Relaxed structures from a DFT study of interstitial H in amorphous In-Zn oxide (In:Zn = 1:3)

They can include metastable forms and reference structures, such as a clean host or a free molecule. Learned potentials proposed many of the starting structures, and made any amorphous part.

A periodic cell (HIn18O81Zn54, charge +1), relaxed in r2SCAN:
154
Lattice="12.4634 0 0 0 12.4634 0 0 0 12.4634" pbc="T T T"
Zn 7.544 10.966 0.139
O 10.381 6.994 0.171
O 3.314 3.674 0.334
Zn 7.847 7.721 0.366
Zn 7.268 4.837 0.732
Zn 4.26 2.026 0.848
Zn 10.91 5.033 0.857
Zn 4.142 5.354 0.86
In 10.537 9.115 1.042
O 6.139 11.903 0.99
O 0.676 1.953 1.073
Zn 2.942 8.178 1.147
O 4.922 8.83 1.147
Zn 9.023 2.75 1.216
Zn 1.576 3.877 1.241
Zn 0.775 10.402 1.311
Zn 10.022 12.158 1.264
O 0.089 8.444 1.359
In 4.312 11.002 1.377
O 8.924 10.453 1.505
O 3.222 0.474 1.558
O 2.659 6.367 1.615
O 5.742 2.542 1.88
O 8.847 4.588 1.872
O 5.813 5.61 1.864
O 2.516 9.937 1.898
Zn 6.717 0.922 2.04
O 8.756 1.045 2.033
O 11.562 11.097 2.001
O 7.857 7.624 2.239
O 11.371 5.776 2.673
In 5.776 7.654 2.757
Zn 0.352 1.65 2.97
Zn 5.546 4.046 3.029
In 9.298 6.261 2.974
O 10.225 8.33 3.071
O 1.348 3.377 3.206
In 12.232 7.736 3.442
Zn 3.033 6.391 3.512
In 8.562 9.544 3.515
Zn 3.04 0.537 3.586
O 4.093 11.333 3.648
O 6.508 9.54 3.668
Zn 0.143 4.74 3.776
O 11.048 1.098 3.878
O 3.957 4.78 4.04
O 3.921 8.145 3.989
O 1.154 0.243 4.138
O 6.731 0.617 4.057
O 0.541 9.622 4.094
In 2.673 9.839 4.095
In 11.687 11.445 4.064
In 8.858 0.778 4.156
O 1.234 6.406 4.164
Zn 5.907 11.337 4.304
O 9.286 11.239 4.648
Zn 2.695 3.458 4.709
O 6.342 3.738 4.806
O 6.159 6.92 4.821
O 8.923 5.655 4.959
O 3.605 1.715 5.108
Zn 5.638 1.927 5.054
Zn 5.462 8.757 5.341
O 11.596 4.135 5.358
Zn 5.223 5.314 5.425
Zn 10.985 2.284 5.454
Zn 8.096 3.949 5.529
O 9.055 2.217 5.699
O 11.782 7.468 5.652
Zn 10.708 5.787 5.759
Zn 7.806 7.073 5.806
O 8.817 8.733 5.886
Zn 0.758 0.467 6.054
Zn 1.054 6.423 6.067
Zn 0.355 9.446 6.087
O 6.18 10.626 6.079
O 12.003 11.351 6.127
O 1.838 4.418 6.223
O 2.317 9.892 6.246
In 8.199 10.659 6.668
O 5.723 1.662 6.995
O 12.085 1.792 7.035
Zn 0.218 3.624 6.964
H 6.983 0.597 7.196
O 4.815 8.532 7.182
O 4.691 5.183 7.33
In 3.742 1.122 7.385
Zn 2.952 8.442 7.426
O 7.864 0.216 7.494
In 10.269 8.252 7.453
O 7.745 3.812 7.552
O 10.342 6.154 7.608
O 1.786 0.379 7.713
Zn 8.715 2.057 7.712
O 7.366 6.727 7.671
O 1.912 6.859 7.737
Zn 5.314 10.365 7.823
Zn 5.402 6.851 7.931
O 12.109 9.163 7.887
Zn 2.329 11.006 7.995
Zn 11.435 11.113 7.959
In 5.726 3.447 8.128
In 2.636 4.793 8.122
O 9.678 10.318 8.135
Zn 8.63 5.38 8.314
O 3.612 2.876 8.544
O 4.143 11.739 8.487
O 7.05 10.166 8.718
O 0.422 4.272 8.771
Zn 0.326 1.291 8.912
Zn 7.35 8.246 8.956
Zn 11.46 5.532 9.117
Zn 0.773 8.101 9.055
O 2.205 9.46 9.132
Zn 7.292 12.05 9.361
O 9.221 7.957 9.511
O 11.612 12.246 9.478
O 9.142 2.023 9.568
O 5.724 7.538 9.757
O 9.71 5.025 9.915
O 6.066 0.878 9.971
O 5.685 3.923 10.197
O 2.685 4.871 10.232
O 12.306 6.921 10.176
In 9.231 9.878 10.252
Zn 9.909 0.538 10.406
Zn 4.542 12.254 10.441
Zn 3.77 3.208 10.647
O 0.743 2.031 10.716
Zn 0.888 4.05 10.7
Zn 6 5.768 10.727
Zn 9.245 3.46 10.872
O 8.479 11.693 10.897
Zn 6.669 2.266 10.986
Zn 2.902 6.524 11.048
Zn 9.452 6.625 10.95
Zn 2.4 9.934 10.998
Zn 11.917 11.374 11.23
O 3.708 1.34 11.377
In 5.322 8.672 11.511
O 10.89 9.766 11.532
O 4.23 10.55 11.481
O 2.087 8.097 11.74
O 7.412 9.199 11.696
O 7.627 6.158 11.754
O 4.627 6.599 11.864
O 1.255 11.272 11.963
O 10.845 0.36 12.121
Zn 11.772 2.062 12.147
O 7.73 3.164 12.178
In 0.17 7.1 12.201
In 1.9 0.816 12.275
O 0.406 4.962 12.436
O 10.455 3.365 12.456

A periodic cell (HIn18O81Zn54, charge +1), relaxed in HSE06:
154
Lattice="12.4634 0 0 0 12.4634 0 0 0 12.4634" pbc="T T T"
Zn 7.539 10.953 0.141
O 10.383 7.007 0.168
O 3.325 3.675 0.334
Zn 7.838 7.72 0.371
Zn 7.292 4.844 0.736
Zn 4.246 2.024 0.859
Zn 10.905 5.04 0.864
Zn 4.162 5.355 0.867
In 10.547 9.111 1.043
O 6.139 11.872 1.026
O 0.698 1.948 1.071
Zn 2.958 8.167 1.134
Zn 9.025 2.752 1.209
Zn 1.585 3.89 1.235
O 4.936 8.818 1.151
Zn 0.784 10.385 1.306
Zn 10.031 12.158 1.269
O 0.081 8.435 1.354
In 4.311 10.988 1.385
O 8.94 10.443 1.495
O 3.228 0.454 1.555
O 2.672 6.359 1.607
O 5.732 2.524 1.892
O 8.871 4.599 1.873
O 5.829 5.61 1.875
O 2.527 9.924 1.896
O 11.573 11.1 2.009
Zn 6.719 0.913 2.054
O 8.764 1.048 2.05
O 7.863 7.615 2.242
O 11.36 5.792 2.686
In 5.792 7.656 2.766
Zn 0.357 1.665 2.97
Zn 5.557 4.041 3.03
In 9.298 6.267 2.979
O 10.221 8.339 3.069
O 1.334 3.393 3.204
In 12.227 7.74 3.441
Zn 3.033 6.382 3.501
In 8.572 9.562 3.493
Zn 3.049 0.513 3.598
O 6.532 9.532 3.659
O 4.088 11.306 3.655
Zn 0.138 4.756 3.792
O 11.05 1.09 3.885
O 3.961 4.776 4.037
O 3.933 8.139 3.977
In 11.733 11.462 4.049
O 1.156 0.258 4.137
O 6.737 0.61 4.07
O 0.552 9.621 4.072
In 2.677 9.811 4.089
In 8.861 0.764 4.163
O 1.238 6.42 4.15
Zn 5.914 11.324 4.294
Zn 2.697 3.458 4.706
O 9.247 11.232 4.658
O 6.34 3.736 4.812
O 6.165 6.928 4.828
O 8.921 5.661 4.953
O 3.608 1.71 5.116
Zn 5.645 1.921 5.069
Zn 5.461 8.753 5.342
O 11.588 4.153 5.372
Zn 5.223 5.317 5.416
Zn 10.977 2.297 5.452
Zn 8.097 3.944 5.523
O 11.803 7.471 5.633
O 9.051 2.208 5.689
Zn 10.701 5.815 5.759
Zn 7.811 7.074 5.819
O 8.826 8.729 5.93
Zn 0.749 0.468 6.059
Zn 1.061 6.417 6.056
Zn 0.334 9.434 6.07
O 6.186 10.607 6.067
O 11.997 11.347 6.107
O 1.838 4.417 6.227
O 2.299 9.877 6.231
In 8.19 10.65 6.669
O 5.714 1.677 7.015
O 12.085 1.799 7.027
Zn 0.214 3.629 6.968
H 6.974 0.587 7.201
O 4.797 8.534 7.182
O 4.685 5.195 7.329
In 3.741 1.135 7.389
Zn 2.938 8.45 7.435
O 7.851 0.209 7.49
O 7.738 3.814 7.548
In 10.24 8.265 7.488
O 10.337 6.18 7.607
O 1.795 0.388 7.704
Zn 8.687 2.054 7.717
O 7.364 6.734 7.686
O 1.91 6.858 7.732
Zn 5.312 10.368 7.808
Zn 5.406 6.864 7.926
O 12.077 9.162 7.874
Zn 11.414 11.113 7.941
Zn 2.34 11.009 7.968
In 5.714 3.472 8.109
In 2.63 4.8 8.117
O 9.657 10.334 8.152
Zn 8.632 5.38 8.308
O 3.61 2.889 8.528
O 4.142 11.75 8.47
O 7.038 10.165 8.706
O 0.416 4.29 8.768
Zn 0.329 1.28 8.912
Zn 0.757 8.111 9.037
Zn 7.338 8.256 8.977
Zn 11.456 5.551 9.114
O 2.182 9.477 9.126
Zn 7.298 12.032 9.362
O 9.211 7.976 9.525
O 11.607 12.241 9.469
O 9.123 2.019 9.578
O 5.709 7.541 9.764
O 9.71 5.03 9.911
O 6.082 0.838 10.018
O 5.691 3.92 10.175
O 2.684 4.867 10.219
O 12.294 6.941 10.178
In 9.252 9.881 10.264
Zn 9.906 0.53 10.402
Zn 4.535 12.248 10.441
Zn 3.773 3.202 10.633
O 0.742 2.03 10.718
Zn 0.892 4.048 10.692
Zn 6.002 5.771 10.726
Zn 9.265 3.462 10.876
Zn 9.448 6.624 10.95
O 8.488 11.673 10.899
Zn 6.687 2.279 10.959
Zn 2.397 9.924 10.997
Zn 2.905 6.509 11.061
Zn 11.918 11.388 11.232
O 3.691 1.335 11.372
In 5.321 8.666 11.518
O 10.892 9.776 11.545
O 4.229 10.526 11.48
O 2.078 8.084 11.737
O 7.396 9.191 11.698
O 7.627 6.161 11.754
O 4.63 6.599 11.864
O 1.257 11.279 11.964
O 10.841 0.367 12.12
Zn 11.784 2.057 12.16
O 7.737 3.169 12.176
In 0.161 7.104 12.192
In 1.906 0.81 12.279
O 0.405 4.979 12.431
O 10.468 3.365 12.461

A periodic cell (In18O81Zn54), relaxed in r2SCAN:
153
Lattice="12.4634 0 0 0 12.4634 0 0 0 12.4634" pbc="T T T"
O 10.442 3.43 0.078
Zn 7.522 11 0.1
O 10.421 6.979 0.184
O 3.299 3.701 0.322
Zn 7.749 7.754 0.388
Zn 4.263 2.049 0.808
Zn 7.184 4.813 0.78
Zn 11.036 5.069 0.856
Zn 4.093 5.39 0.865
In 10.516 9.123 1.032
O 6.124 11.931 0.982
O 0.644 1.977 1.075
O 4.888 8.861 1.149
Zn 1.574 3.878 1.246
Zn 2.92 8.224 1.154
Zn 9.977 12.161 1.228
Zn 8.984 2.792 1.268
Zn 0.742 10.447 1.291
O 0.078 8.476 1.367
In 4.298 11.038 1.376
O 3.203 0.508 1.545
O 8.898 10.446 1.48
O 2.612 6.415 1.612
O 5.69 2.567 1.907
O 5.739 5.653 1.889
O 2.483 9.99 1.888
Zn 6.694 0.962 2.023
O 8.734 1.046 2.015
O 11.536 11.135 1.984
O 8.633 4.52 2.062
O 7.825 7.634 2.254
O 11.341 5.76 2.683
In 5.738 7.689 2.77
Zn 0.323 1.68 2.985
In 9.264 6.244 2.951
O 10.201 8.322 3.045
Zn 5.52 4.075 3.051
O 1.342 3.399 3.207
Zn 2.994 6.431 3.509
In 12.195 7.763 3.453
In 8.548 9.548 3.526
Zn 3.039 0.584 3.582
O 6.484 9.578 3.649
O 4.085 11.372 3.634
Zn 0.126 4.745 3.801
O 11.045 1.145 3.892
O 6.709 0.65 4.042
O 3.916 4.827 4.045
O 3.883 8.185 3.987
O 1.153 0.262 4.133
In 8.838 0.801 4.131
O 0.509 9.651 4.112
In 2.651 9.892 4.077
In 11.632 11.488 4.057
O 1.193 6.433 4.163
Zn 5.898 11.376 4.307
O 9.341 11.264 4.562
Zn 2.693 3.477 4.723
O 6.29 3.788 4.831
O 6.131 6.975 4.834
O 8.894 5.703 4.962
O 3.605 1.742 5.117
Zn 5.667 1.942 5.106
Zn 5.468 8.821 5.344
O 11.569 4.122 5.363
Zn 5.187 5.372 5.419
Zn 10.906 2.275 5.528
Zn 8.071 3.989 5.494
O 8.978 2.257 5.625
O 11.717 7.45 5.643
Zn 10.669 5.756 5.761
Zn 7.791 7.122 5.808
O 8.801 8.788 5.818
Zn 0.771 0.508 6.047
Zn 1.012 6.465 6.067
Zn 0.387 9.572 6.092
O 6.207 10.665 6.071
O 11.977 11.422 6.131
O 1.813 4.458 6.216
O 2.343 9.973 6.23
In 8.235 10.72 6.695
O 5.728 1.764 7.041
O 12.091 1.82 7.037
Zn 0.205 3.651 6.964
O 4.805 8.59 7.178
O 4.647 5.262 7.324
In 3.771 1.166 7.42
In 10.316 8.243 7.366
Zn 2.943 8.495 7.4
O 7.74 3.84 7.534
O 10.336 6.163 7.618
O 8.383 0.088 7.658
O 1.789 0.426 7.721
Zn 8.376 1.964 7.678
O 7.359 6.735 7.665
O 1.905 6.91 7.712
O 12.15 9.196 7.839
Zn 5.342 10.427 7.817
Zn 5.394 6.915 7.924
Zn 11.332 11.172 7.934
Zn 2.336 11.057 8.002
In 5.698 3.552 8.107
In 2.607 4.842 8.119
O 9.714 10.146 8.138
Zn 8.631 5.385 8.328
O 4.141 11.769 8.486
O 3.581 2.936 8.554
O 7.058 10.155 8.703
O 0.414 4.318 8.768
Zn 0.302 1.305 8.905
Zn 0.777 8.148 9.032
Zn 7.356 8.249 8.961
Zn 11.452 5.579 9.143
O 2.212 9.502 9.126
Zn 7.343 12.103 9.243
O 11.514 12.31 9.457
O 9.183 7.914 9.582
O 8.796 2.094 9.715
O 5.713 7.544 9.762
O 9.72 5.042 9.939
O 6.08 0.819 9.99
O 5.71 3.946 10.183
O 2.688 4.908 10.229
O 12.349 6.955 10.167
In 9.225 9.86 10.239
Zn 9.788 0.604 10.345
Zn 4.556 12.265 10.463
Zn 3.806 3.235 10.631
O 0.694 2.059 10.717
Zn 0.906 4.065 10.69
Zn 5.994 5.785 10.744
Zn 6.859 2.257 10.83
O 8.469 11.662 10.886
Zn 9.224 3.537 10.961
Zn 2.888 6.562 11.042
Zn 9.408 6.62 11.012
Zn 2.36 9.989 10.992
Zn 11.84 11.44 11.212
O 3.681 1.367 11.362
In 5.274 8.701 11.499
O 10.899 9.777 11.528
O 4.191 10.578 11.491
O 2.09 8.146 11.737
O 7.347 9.211 11.706
O 7.602 6.151 11.82
O 4.608 6.623 11.868
O 1.198 11.322 11.936
O 10.763 0.42 12.082
Zn 11.724 2.09 12.16
O 7.689 3.181 12.228
In 0.18 7.156 12.189
In 1.876 0.853 12.268
O 0.441 4.999 12.422

A periodic cell (HIn18O81Zn54, charge -1), relaxed in r2SCAN:
154
Lattice="12.4634 0 0 0 12.4634 0 0 0 12.4634" pbc="T T T"
O 10.465 6.979 0.196
O 3.289 3.691 0.396
Zn 7.638 7.698 0.436
Zn 4.34 2.078 0.832
Zn 7.109 4.638 0.901
Zn 10.943 5.037 0.911
O 6.172 11.883 0.938
Zn 4.036 5.394 1.014
In 10.539 9.101 0.965
O 0.705 1.909 1.119
Zn 9.044 2.769 1.195
Zn 2.814 8.219 1.242
O 4.799 8.776 1.244
Zn 9.973 12.13 1.236
Zn 1.542 3.889 1.269
Zn 0.738 10.485 1.253
O 3.304 0.47 1.439
O 0.116 8.481 1.38
O 8.914 10.413 1.387
In 4.335 10.98 1.395
O 5.912 2.709 1.692
O 2.529 6.42 1.746
Zn 6.698 0.969 1.948
O 8.841 4.583 1.908
O 2.442 10.017 1.927
O 8.758 1.048 1.979
O 5.709 5.572 2.001
O 11.549 11.146 1.987
O 7.784 7.611 2.307
O 11.386 5.784 2.703
In 5.697 7.619 2.838
Zn 0.351 1.723 3.046
In 9.293 6.275 2.984
O 10.183 8.357 2.952
Zn 5.247 3.859 3.125
O 1.245 3.489 3.193
In 12.172 7.799 3.438
In 8.506 9.543 3.445
Zn 3.096 0.638 3.455
O 6.446 9.595 3.639
O 4.076 11.386 3.602
Zn 2.897 6.562 3.664
O 11.054 1.145 3.882
Zn 0.149 4.853 3.938
O 6.724 0.643 3.973
O 4.041 2.188 4.024
In 8.832 0.783 4.083
O 3.841 4.981 4.109
O 3.834 8.28 4.083
In 2.604 9.983 4.122
In 11.638 11.514 4.054
O 1.241 0.338 4.218
O 0.461 9.691 4.237
Zn 5.877 11.399 4.29
O 1.14 6.547 4.431
O 9.35 11.247 4.506
Zn 2.703 3.472 4.607
O 6.232 3.793 4.868
O 8.791 5.647 4.941
O 6.073 7.018 4.896
Zn 5.653 1.899 5.129
O 11.618 4.034 5.436
Zn 5.17 5.379 5.433
O 11.296 7.287 5.356
Zn 5.415 8.871 5.357
Zn 10.884 2.222 5.541
Zn 8.005 3.936 5.495
O 8.944 2.211 5.608
O 8.7 8.775 5.685
Zn 10.534 5.53 5.794
Zn 7.737 7.075 5.84
H 3.626 0.522 5.929
O 6.166 10.724 6.08
Zn 0.887 0.541 6.155
O 11.897 11.559 6.16
Zn 0.625 6.991 6.255
Zn 0.414 9.916 6.269
O 2.376 10.048 6.308
O 1.986 3.704 6.35
In 8.194 10.61 6.654
Zn 0.212 3.479 7.033
O 5.976 1.735 7.076
O 11.926 1.668 7.126
In 10.32 8.206 7.053
O 4.787 8.604 7.216
O 4.685 5.277 7.359
Zn 2.917 8.444 7.352
O 12.373 8.53 7.448
O 7.786 3.885 7.532
In 3.918 1.031 7.594
Zn 8.214 1.896 7.612
O 10.325 6.173 7.608
O 1.987 6.774 7.643
Zn 10.695 12.006 7.64
O 8.704 12.457 7.617
O 7.4 6.852 7.739
Zn 5.345 10.402 7.849
O 1.73 0.384 7.926
O 9.965 10.081 7.927
In 2.637 4.733 8.02
Zn 5.437 6.946 7.961
In 5.755 3.579 8.085
Zn 2.353 11.05 8.125
Zn 8.614 5.449 8.352
O 3.752 2.849 8.586
O 7.153 10.145 8.585
O 4.169 11.662 8.688
O 0.38 4.309 8.761
Zn 0.3 1.204 9.013
Zn 11.427 5.589 9.137
Zn 0.846 8.018 9.066
Zn 7.365 8.306 9.244
O 2.149 9.442 9.154
Zn 7.481 11.982 9.26
O 11.348 12.313 9.469
O 8.74 2.053 9.662
O 9.186 7.952 9.74
O 5.677 7.507 9.824
O 9.698 5.074 9.947
O 6.211 0.651 10.046
In 9.712 9.888 10.022
O 5.777 3.911 10.187
O 2.704 4.827 10.162
O 12.376 6.897 10.203
Zn 9.732 0.65 10.455
Zn 3.867 3.226 10.614
Zn 4.647 12.198 10.607
Zn 0.898 4.057 10.667
O 0.728 2.031 10.759
Zn 6.877 2.218 10.789
Zn 6.009 5.733 10.815
O 8.626 11.47 10.824
Zn 9.228 3.527 10.9
Zn 2.877 6.452 11.042
Zn 2.332 9.941 11.019
Zn 9.355 6.591 11.103
Zn 11.903 11.539 11.214
O 3.784 1.386 11.348
O 11.161 9.76 11.513
In 5.136 8.589 11.594
O 4.151 10.514 11.575
O 2.13 8.074 11.757
O 7.157 9.115 11.751
O 7.581 6.066 11.921
O 4.568 6.505 11.925
O 1.241 11.357 11.916
O 10.764 0.431 12.116
Zn 11.789 2.073 12.229
O 7.76 3.135 12.173
In 0.199 7.098 12.235
In 1.972 0.879 12.256
O 0.447 4.963 12.417
O 10.494 3.41 12.456
Zn 7.528 10.899 12.455

A periodic cell (HIn18O81Zn54, charge -1), relaxed in HSE06:
154
Lattice="12.4634 0 0 0 12.4634 0 0 0 12.4634" pbc="T T T"
Zn 7.524 10.883 0.001
O 10.464 6.985 0.197
O 3.295 3.7 0.412
Zn 7.622 7.692 0.447
Zn 4.325 2.081 0.838
Zn 7.131 4.647 0.91
Zn 10.933 5.041 0.914
Zn 4.053 5.399 1.033
In 10.546 9.095 0.966
O 6.169 11.86 0.965
O 0.717 1.914 1.113
Zn 9.045 2.768 1.183
Zn 2.823 8.21 1.229
Zn 9.982 12.128 1.243
Zn 1.546 3.906 1.266
O 4.806 8.766 1.253
Zn 0.742 10.477 1.253
O 3.304 0.456 1.431
O 0.107 8.473 1.374
O 8.932 10.399 1.375
In 4.332 10.97 1.395
O 5.904 2.683 1.704
O 2.539 6.418 1.747
O 8.866 4.591 1.907
O 2.449 10.007 1.922
Zn 6.705 0.953 1.966
O 8.767 1.05 1.992
O 5.725 5.576 2.017
O 11.563 11.156 1.993
O 7.793 7.604 2.315
O 11.374 5.796 2.708
In 5.714 7.625 2.847
O 10.182 8.36 2.948
Zn 0.355 1.733 3.043
In 9.294 6.278 2.988
Zn 5.263 3.848 3.136
O 1.234 3.505 3.193
In 12.165 7.805 3.429
In 8.523 9.556 3.435
Zn 3.104 0.624 3.454
O 6.475 9.588 3.634
O 4.077 11.367 3.598
Zn 2.896 6.555 3.661
O 11.059 1.155 3.888
Zn 0.137 4.865 3.942
O 6.741 0.627 3.992
O 4.033 2.175 4.048
In 11.641 11.531 4.047
In 8.843 0.776 4.086
O 3.849 4.98 4.104
O 3.841 8.278 4.076
In 2.611 9.967 4.107
O 1.239 0.347 4.214
O 0.472 9.697 4.213
Zn 5.885 11.381 4.282
O 1.135 6.567 4.415
O 9.383 11.251 4.453
Zn 2.704 3.479 4.601
O 6.231 3.785 4.881
O 8.785 5.651 4.936
O 6.076 7.025 4.9
Zn 5.659 1.888 5.137
O 11.299 7.293 5.341
O 11.605 4.056 5.445
Zn 5.172 5.38 5.427
Zn 5.403 8.863 5.36
Zn 10.881 2.239 5.542
Zn 8.004 3.931 5.502
O 8.941 2.199 5.606
O 8.711 8.794 5.694
Zn 10.52 5.55 5.798
Zn 7.742 7.087 5.841
H 3.677 0.511 5.941
O 6.168 10.7 6.074
Zn 0.874 0.548 6.151
Zn 0.638 6.996 6.241
Zn 0.429 9.932 6.234
O 11.886 11.56 6.151
O 1.982 3.761 6.345
O 2.384 10.056 6.291
In 8.166 10.579 6.697
Zn 0.216 3.503 7.031
In 10.343 8.225 7.014
O 5.99 1.744 7.099
O 11.944 1.693 7.114
O 4.77 8.602 7.22
O 4.686 5.281 7.36
Zn 2.903 8.464 7.369
O 12.383 8.544 7.409
O 7.782 3.892 7.534
In 3.925 1.037 7.598
Zn 8.19 1.876 7.605
O 10.316 6.216 7.605
O 1.984 6.784 7.646
Zn 10.684 11.962 7.646
O 8.695 12.424 7.612
O 7.394 6.867 7.741
Zn 5.329 10.398 7.84
O 1.741 0.396 7.911
In 2.641 4.751 8.015
Zn 5.438 6.954 7.961
O 9.955 10.048 7.955
In 5.756 3.594 8.072
Zn 2.366 11.064 8.108
Zn 8.613 5.463 8.343
O 3.759 2.856 8.559
O 7.128 10.139 8.591
O 4.174 11.678 8.685
O 0.365 4.332 8.762
Zn 0.3 1.2 9
Zn 0.825 8.036 9.045
Zn 11.413 5.611 9.136
O 2.125 9.466 9.149
Zn 7.347 8.304 9.263
Zn 7.483 11.96 9.282
O 11.357 12.307 9.459
O 8.737 2.034 9.662
O 5.656 7.503 9.834
O 9.145 7.954 9.801
O 9.688 5.069 9.94
In 9.727 9.858 10.043
O 6.229 0.617 10.104
O 2.702 4.817 10.148
O 5.777 3.908 10.169
O 12.346 6.937 10.196
Zn 9.734 0.623 10.444
Zn 3.869 3.213 10.585
Zn 4.636 12.196 10.613
Zn 0.896 4.05 10.655
O 0.727 2.027 10.756
Zn 6.885 2.224 10.774
Zn 5.999 5.732 10.819
O 8.643 11.437 10.822
Zn 9.236 3.513 10.893
Zn 2.324 9.932 11.022
Zn 2.872 6.426 11.065
Zn 9.343 6.566 11.117
Zn 11.901 11.544 11.218
O 3.763 1.386 11.344
O 11.169 9.761 11.522
In 5.127 8.581 11.605
O 4.145 10.493 11.578
O 2.114 8.059 11.751
O 7.126 9.107 11.771
O 7.566 6.064 11.929
O 4.563 6.508 11.932
O 1.242 11.367 11.917
O 10.761 0.433 12.114
Zn 11.795 2.066 12.232
O 7.762 3.139 12.172
In 0.18 7.106 12.218
In 1.969 0.878 12.26
O 10.503 3.408 12.45
O 0.447 4.985 12.404

A periodic cell (HIn18O81Zn54, charge +1), relaxed in r2SCAN:
154
Lattice="12.4634 0 0 0 12.4634 0 0 0 12.4634" pbc="T T T"
Zn 7.541 10.889 0.019
O 10.482 3.428 0.105
O 10.5 6.952 0.176
O 3.334 3.683 0.343
Zn 7.68 7.741 0.42
Zn 4.323 2.041 0.841
Zn 7.193 4.755 0.829
Zn 11.111 5.06 0.877
Zn 4.061 5.399 0.927
O 6.175 11.88 0.925
In 10.554 9.081 0.986
O 0.713 1.966 1.079
Zn 2.87 8.197 1.197
O 4.838 8.829 1.181
Zn 0.754 10.446 1.237
Zn 9.975 12.109 1.237
Zn 9.04 2.776 1.306
Zn 1.594 3.885 1.252
In 4.319 11.012 1.332
O 0.134 8.448 1.377
O 8.917 10.383 1.411
O 3.243 0.487 1.528
O 2.584 6.397 1.728
O 5.725 5.599 1.934
O 2.469 9.992 1.884
Zn 6.741 0.912 1.963
O 8.766 1.014 2.008
O 5.718 2.521 1.993
O 11.551 11.095 1.958
O 8.645 4.485 2.108
O 7.802 7.575 2.286
O 11.393 5.713 2.708
In 5.709 7.641 2.794
Zn 0.335 1.681 2.976
In 9.299 6.214 2.985
O 10.199 8.291 2.955
Zn 5.494 4.053 3.108
O 1.334 3.412 3.212
In 12.196 7.743 3.427
Zn 3.017 0.494 3.529
In 8.534 9.484 3.468
Zn 2.944 6.434 3.641
O 4.09 11.315 3.584
O 6.468 9.518 3.671
O 11.05 1.129 3.863
Zn 0.212 4.809 3.894
O 6.761 0.569 3.999
O 3.867 8.175 4.03
In 11.619 11.446 4.017
In 8.862 0.75 4.12
O 3.86 4.793 4.11
In 2.631 9.87 4.063
O 1.139 0.275 4.172
O 0.481 9.638 4.203
Zn 5.888 11.324 4.25
O 1.187 6.485 4.419
O 9.357 11.205 4.51
Zn 2.702 3.351 4.659
O 6.204 3.687 4.92
O 6.08 6.922 4.865
O 3.704 1.616 5.018
Zn 5.672 1.815 4.977
O 8.817 5.584 4.968
O 11.328 7.257 5.352
Zn 5.46 8.804 5.351
Zn 10.915 2.288 5.451
Zn 7.998 3.898 5.518
O 11.749 4.041 5.46
Zn 5.144 5.331 5.465
O 8.987 2.21 5.643
O 8.701 8.733 5.702
Zn 10.578 5.5 5.783
Zn 7.744 7.024 5.828
Zn 0.652 0.542 6.056
O 6.218 10.758 6.055
O 11.832 11.492 6.137
Zn 0.642 6.991 6.237
Zn 0.441 9.898 6.224
O 2.402 10.046 6.237
O 2.132 3.349 6.535
In 8.216 10.604 6.656
O 5.665 1.695 7.036
O 11.806 1.676 7.146
Zn 0.242 3.428 7.075
In 10.328 8.178 7.064
In 3.42 1.494 7.223
O 4.816 8.635 7.188
Zn 2.94 8.468 7.331
O 4.697 5.242 7.375
O 12.382 8.533 7.423
O 8.718 0.024 7.643
H 5.922 0.972 7.636
O 7.77 3.783 7.582
O 10.324 6.132 7.596
O 2.03 6.774 7.592
O 1.67 0.433 7.731
Zn 8.653 1.982 7.748
O 7.383 6.778 7.724
Zn 10.693 11.932 7.669
Zn 5.327 10.501 7.778
Zn 5.421 6.951 7.933
O 9.936 10.056 7.949
Zn 2.44 11.118 7.995
In 2.639 4.769 8.075
In 5.767 3.57 8.199
Zn 8.622 5.414 8.362
O 4.17 11.928 8.385
O 7.114 10.168 8.578
O 3.77 2.924 8.69
O 0.438 4.346 8.738
Zn 0.255 1.213 8.992
Zn 0.861 8.105 9.047
Zn 11.448 5.602 9.12
O 2.175 9.53 9.078
Zn 7.371 8.302 9.151
Zn 7.518 11.971 9.278
O 11.394 12.28 9.47
O 8.886 2.093 9.74
O 9.19 7.926 9.67
O 6.242 0.794 9.819
O 5.685 7.536 9.785
O 9.729 5.048 9.953
O 12.405 6.933 10.148
In 9.67 9.854 10.057
O 2.71 4.888 10.203
O 5.805 3.942 10.269
Zn 4.606 12.342 10.331
Zn 9.795 0.623 10.496
O 0.723 2.043 10.725
Zn 3.874 3.283 10.718
Zn 0.93 4.067 10.663
Zn 6.915 2.223 10.813
Zn 6.025 5.8 10.796
O 8.636 11.488 10.841
Zn 9.24 3.57 11.012
Zn 2.912 6.538 11.01
Zn 2.387 9.997 10.958
Zn 9.404 6.608 11.065
Zn 11.921 11.491 11.219
O 3.803 1.369 11.378
O 4.209 10.607 11.434
In 5.185 8.676 11.528
O 11.153 9.724 11.515
O 2.145 8.14 11.72
O 7.226 9.13 11.704
O 7.627 6.101 11.886
O 4.598 6.58 11.908
O 1.265 11.354 11.913
O 10.821 0.412 12.143
Zn 11.774 2.096 12.201
In 0.217 7.156 12.169
In 1.964 0.872 12.251
O 7.723 3.105 12.261
O 0.493 4.991 12.405
